Relaxed surfaces of FePd2Au2 (I4/mmm)

Miller indices refer to the conventional cell with roughly a = 2.8 Å, c = 19.6 Å. A slab's termination, or an adsorbate's site, needn't be the most stable one. Unless it was free, the lattice is the bulk crystal's, which may come from another functional.

A (001) slab with H added as an adsorbate (20 Au, 10 Fe, 1 H and 20 Pd atoms, net moment 0.1 μB), relaxed in r2SCAN with the first 25 atoms held:
51
Lattice="2.9036 5.8073 0 -5.8073 2.9036 0 0 0 30.7032" pbc="T T F"
Au -1.452 1.452 5.933
Au -4.355 4.355 5.933
Au -1.452 4.355 5.933
Au 1.452 4.355 5.933
Au -1.452 7.259 5.933
Pd 0 0 7.905
Pd -2.904 2.904 7.905
Pd 0 2.904 7.905
Pd -2.904 5.807 7.905
Pd 0 5.807 7.905
Fe -1.452 1.452 9.482
Fe -4.355 4.355 9.482
Fe -1.452 4.355 9.482
Fe 1.452 4.355 9.482
Fe -1.452 7.259 9.482
Pd 0 0 11.069
Pd -2.904 2.904 11.069
Pd 0 2.904 11.069
Pd -2.904 5.807 11.069
Pd 0 5.807 11.069
Au -1.452 1.452 13.067
Au -4.355 4.355 13.067
Au -1.452 4.355 13.067
Au 1.452 4.355 13.067
Au -1.452 7.259 13.067
Au -2.904 2.903 15.143
Au 0 2.904 15.139
Au -2.903 5.808 15.143
Au 0.003 5.808 15.139
Au 2.901 5.807 15.139
Pd -1.455 1.449 17.148
Pd -4.362 4.359 17.136
Pd -1.445 4.352 17.136
Pd 1.455 4.358 17.148
Pd -1.452 7.259 17.142
Fe -5.796 2.903 18.735
Fe -2.905 2.916 18.724
Fe 0 2.904 18.744
Fe -2.902 5.795 18.724
Fe -0.011 5.808 18.735
Pd -1.456 1.46 20.302
Pd 1.456 4.347 20.302
Pd -4.348 4.355 20.335
Pd -1.459 4.356 20.335
Pd -1.452 7.259 20.314
Au 0 2.904 22.283
Au 0.018 5.812 22.277
Au 2.885 5.803 22.277
Au -2.909 2.823 22.362
Au -2.898 5.888 22.362
H -2.904 4.355 23.189

A (001) slab with O added as an adsorbate (20 Au, 10 Fe, 1 O and 20 Pd atoms, net moment 0.4 μB), relaxed in r2SCAN with the first 25 atoms held:
51
Lattice="2.9036 5.8073 0 -5.8073 2.9036 0 0 0 30.7032" pbc="T T F"
Au -1.452 1.452 5.933
Au -4.355 4.355 5.933
Au -1.452 4.355 5.933
Au 1.452 4.355 5.933
Au -1.452 7.259 5.933
Pd 0 0 7.905
Pd -2.904 2.904 7.905
Pd 0 2.904 7.905
Pd -2.904 5.807 7.905
Pd 0 5.807 7.905
Fe -1.452 1.452 9.482
Fe -4.355 4.355 9.482
Fe -1.452 4.355 9.482
Fe 1.452 4.355 9.482
Fe -1.452 7.259 9.482
Pd 0 0 11.069
Pd -2.904 2.904 11.069
Pd 0 2.904 11.069
Pd -2.904 5.807 11.069
Pd 0 5.807 11.069
Au -1.452 1.452 13.067
Au -4.355 4.355 13.067
Au -1.452 4.355 13.067
Au 1.452 4.355 13.067
Au -1.452 7.259 13.067
Au -2.902 2.901 15.142
Au -0.003 2.904 15.142
Au -2.903 5.808 15.142
Au -0.001 5.806 15.142
Au 2.902 5.804 15.142
Pd -1.457 1.449 17.147
Pd -4.355 4.354 17.127
Pd -1.449 4.355 17.147
Pd 1.449 4.357 17.148
Pd -1.452 7.253 17.146
Fe -5.801 2.904 18.726
Fe -2.907 2.907 18.728
Fe 0.001 2.893 18.726
Fe -2.911 5.803 18.729
Fe -0.002 5.807 18.748
Pd -1.46 1.468 20.314
Pd -1.444 4.335 20.31
Pd -4.358 4.353 20.283
Pd 1.469 4.362 20.31
Pd -1.471 7.251 20.314
Au -2.863 2.851 22.308
Au -0.028 2.955 22.306
Au -2.856 5.833 22.301
Au -0.007 5.801 22.264
Au 2.836 5.764 22.313
O -4.38 4.306 23.163

A (001) slab with O added as an adsorbate (20 Au, 10 Fe, 1 O and 20 Pd atoms, net moment 0.3 μB), relaxed in r2SCAN with the first 25 atoms held:
51
Lattice="2.9036 5.8073 0 -5.8073 2.9036 0 0 0 30.7032" pbc="T T F"
Au -1.452 1.452 5.933
Au -4.355 4.355 5.933
Au -1.452 4.355 5.933
Au 1.452 4.355 5.933
Au -1.452 7.259 5.933
Pd 0 0 7.905
Pd -2.904 2.904 7.905
Pd 0 2.904 7.905
Pd -2.904 5.807 7.905
Pd 0 5.807 7.905
Fe -1.452 1.452 9.482
Fe -4.355 4.355 9.482
Fe -1.452 4.355 9.482
Fe 1.452 4.355 9.482
Fe -1.452 7.259 9.482
Pd 0 0 11.069
Pd -2.904 2.904 11.069
Pd 0 2.904 11.069
Pd -2.904 5.807 11.069
Pd 0 5.807 11.069
Au -1.452 1.452 13.067
Au -4.355 4.355 13.067
Au -1.452 4.355 13.067
Au 1.452 4.355 13.067
Au -1.452 7.259 13.067
Au -2.904 2.904 15.138
Au 0.001 2.906 15.144
Au -2.902 5.808 15.142
Au -0.002 5.806 15.142
Au 2.903 5.805 15.144
Pd -1.459 1.457 17.133
Pd -4.348 4.35 17.133
Pd -1.45 4.36 17.152
Pd 1.452 4.355 17.152
Pd -1.454 7.254 17.152
Fe 0.004 0.017 18.718
Fe -0.004 2.887 18.718
Fe -2.921 5.8 18.736
Fe 0.018 5.815 18.736
Fe -2.904 2.904 18.752
Pd -1.434 1.447 20.322
Pd -1.426 4.345 20.288
Pd -4.373 4.36 20.322
Pd 1.452 4.355 20.308
Pd -1.478 7.27 20.288
Au -2.904 2.904 22.242
Au -2.875 5.784 22.249
Au -0.029 5.831 22.249
Au 0.022 3.078 22.406
Au -2.926 8.536 22.406
O 0 1.452 23.584

A (001) slab (20 Au, 10 Fe and 20 Pd atoms), relaxed in r2SCAN with the first 25 atoms held:
50
Lattice="2.9036 5.8073 0 -5.8073 2.9036 0 0 0 30.7032" pbc="T T F"
Au -1.452 1.452 5.933
Au -4.355 4.355 5.933
Au -1.452 4.355 5.933
Au 1.452 4.355 5.933
Au -1.452 7.259 5.933
Pd 0 0 7.905
Pd -2.904 2.904 7.905
Pd 0 2.904 7.905
Pd -2.904 5.807 7.905
Pd 0 5.807 7.905
Fe -1.452 1.452 9.482
Fe -4.355 4.355 9.482
Fe -1.452 4.355 9.482
Fe 1.452 4.355 9.482
Fe -1.452 7.259 9.482
Pd 0 0 11.069
Pd -2.904 2.904 11.069
Pd 0 2.904 11.069
Pd -2.904 5.807 11.069
Pd 0 5.807 11.069
Au -1.452 1.452 13.067
Au -4.355 4.355 13.067
Au -1.452 4.355 13.067
Au 1.452 4.355 13.067
Au -1.452 7.259 13.067
Au -2.903 2.902 15.141
Au 0 2.902 15.141
Au -2.903 5.806 15.141
Au 0 5.806 15.142
Au -2.903 8.709 15.141
Pd -1.452 1.45 17.145
Pd -4.354 4.353 17.143
Pd -1.45 4.353 17.145
Pd 1.453 4.354 17.145
Pd -1.451 7.256 17.145
Fe -2.903 2.901 18.734
Fe 0.002 2.901 18.734
Fe -2.903 5.804 18.734
Fe 0.001 5.805 18.735
Fe -2.902 8.709 18.734
Pd -1.45 1.449 20.31
Pd -4.354 4.352 20.313
Pd -1.45 4.352 20.31
Pd 1.454 4.352 20.31
Pd -1.451 7.257 20.31
Au -5.805 2.902 22.286
Au -2.902 2.901 22.285
Au 0.005 2.9 22.285
Au -2.901 5.802 22.285
Au 0.001 5.805 22.284
